Relaxed structures: NiFe2Se4

Films of NiFe2Se4 with (001) faces were cut to different thicknesses. Each has the bulk's composition, and bare surfaces. The in-plane lattice was held at the bulk's, and all atoms relaxed.

NiFe2Se4 (C2/m), spin-polarized, relaxed in PBEsol:
{"group": "C2/m", "cell": {"a": 12.047, "b": 3.473, "c": 5.845, "beta": 117.43}, "sites": [["Fe", "4i", 0.2416, 0.5, 0.6938], ["Ni", "2a", 0, 0, 0], ["Se", "4i", 0.1122, 0, 0.4562], ["Se", "4i", 0.1424, 0.5, 0.9848]]}

The (001) surface of NiFe2Se4 (C2/m), 5.2 Å film, spin-polarized, relaxed in PBEsol:
7
Lattice="3.4729 0 0 -1.7365 6.0234 0 0 0 17.7335" pbc="T T F"
Se 1.736 2.371 6.738
Se 0 4.863 7.993
Fe 1.736 1.009 8.426
Ni 1.736 3.331 8.867
Fe 1.736 5.653 9.307
Se 0 1.799 9.741
Se 1.736 4.291 10.996

The (001) surface of NiFe2Se4 (C2/m), 10.4 Å film, spin-polarized, relaxed in PBEsol:
14
Lattice="3.4729 0 0 -1.7365 6.0234 0 0 0 22.9213" pbc="T T F"
Se 1.736 3.118 6.482
Fe 1.736 1.176 7.549
Se 0 5.088 8.677
Ni 1.736 3.444 8.827
Se 0 1.634 9.012
Fe 1.736 5.646 10.44
Se 1.736 3.469 11.222
Se 1.736 0.5 11.699
Fe 0 4.346 12.481
Se 0 2.335 13.909
Ni 1.736 0.525 14.094
Se 1.736 4.904 14.244
Fe 1.736 2.793 15.372
Se 1.736 0.851 16.439

The (001) surface of NiFe2Se4 (C2/m), 15.6 Å film, spin-polarized, relaxed in PBEsol:
21
Lattice="3.4729 0 0 -1.7365 6.0234 0 0 0 28.109" pbc="T T F"
Se 1.736 3.162 6.477
Fe 1.736 1.207 7.523
Se 0 5.118 8.677
Ni 1.736 3.471 8.827
Se 0 1.657 9.011
Fe 1.736 5.654 10.43
Se 1.736 3.486 11.222
Se 1.736 0.527 11.683
Fe 0 4.379 12.468
Se 0 2.392 13.972
Ni 1.736 0.638 14.055
Se 1.736 4.908 14.137
Fe 1.736 2.921 15.641
Se 1.736 0.75 16.426
Se 0 3.814 16.887
Fe 0 1.646 17.679
Se 1.736 5.642 19.098
Ni 0 3.828 19.282
Se 1.736 2.182 19.432
Fe 1.736 0.069 20.586
Se 0 4.138 21.632
